Relaxed point defects in TiN2Li2 (I41/acd)

Each is one defect in a periodic cell, named by the atoms that it adds and removes. Nearby atoms may have rearranged, and its site needn't be the most stable one. Unless it was free, the lattice is the bulk crystal's, which may come from another functional.

One N vacancy (Li32N31Ti16, net moment 1 μB), relaxed in r2SCAN:
79
Lattice="-9.4286 0 0 0 -9.4286 0 14.143 14.143 9.8873" pbc="T T T"
N -7.093 -8.968 0.002
N -2.357 -5.163 0.015
N -4.708 -7.088 0.323
N 0.026 -2.357 0.325
Li -6.222 -5.735 0.972
Li -1.49 -3.711 1.007
Li -7.912 -1.01 1.012
Li -3.188 0.982 0.974
Li -0.936 -6.15 1.287
Ti -3.588 -5.895 1.33
Ti 1.139 -3.556 1.32
Li -5.662 -3.282 1.278
Li -3.757 -1.443 1.298
Ti -1.114 -1.174 1.33
Ti -5.829 1.145 1.325
Li 0.944 1.434 1.285
N -4.832 -4.89 2.452
N -0.101 -4.554 2.464
N 2.2 -2.481 2.482
N -2.182 -2.252 2.485
N 0.13 -0.171 2.467
N -4.58 0.16 2.463
N 2.536 2.225 2.475
N -2.51 2.47 2.476
Ti -1.179 -3.49 3.619
Ti 1.206 -1.232 3.619
Ti -3.506 1.229 3.606
Ti 3.521 3.473 3.599
Li 3.813 -3.3 3.653
Li -3.779 -1.418 3.661
Li 0.935 1.411 3.663
Li -0.926 3.289 3.66
Li 1.377 -3.842 3.905
Li -1.334 -0.851 3.949
Li -3.359 3.872 3.942
Li 3.373 0.848 3.965
N 0.019 -2.369 4.62
N 4.733 2.368 4.6
N 6.625 -0.008 4.938
N -1.894 4.702 4.947
N 2.817 4.72 4.937
N 1.894 0.014 4.959
N 0.003 2.346 5.254
N 4.713 7.074 5.268
Li 1.274 4.006 5.822
Li 3.367 -0.818 5.947
Li 8.073 0.823 5.922
Li 6.065 5.554 5.938
Li 5.625 1.407 6.22
Li 3.927 3.385 6.16
Li 8.486 6.131 6.231
Li 0.927 8.016 6.227
Ti 1.153 1.237 6.278
Ti 8.238 3.455 6.287
Ti 3.515 5.965 6.269
Ti 5.909 8.193 6.27
N 7.203 2.236 7.393
N 9.275 4.586 7.429
N 4.6 4.889 7.41
N 6.902 6.957 7.406
N 2.525 7.203 7.409
N 4.838 9.262 7.423
N 9.552 9.584 7.429
Ti 8.314 10.622 8.537
Li 3.88 3.369 8.646
Ti 10.433 3.599 8.582
Ti 5.829 5.891 8.56
Li 8.472 6.159 8.607
Li 10.368 7.983 8.598
Ti 3.59 8.28 8.56
Li 5.657 10.848 8.597
Li 7.827 3.704 8.899
Li 12.607 5.73 8.882
Li 6.238 8.425 8.884
Li 10.889 10.425 9.036
N 4.71 7.085 9.559
N 9.383 11.833 9.599
N 7.087 9.885 9.872
N 11.817 13.643 9.852
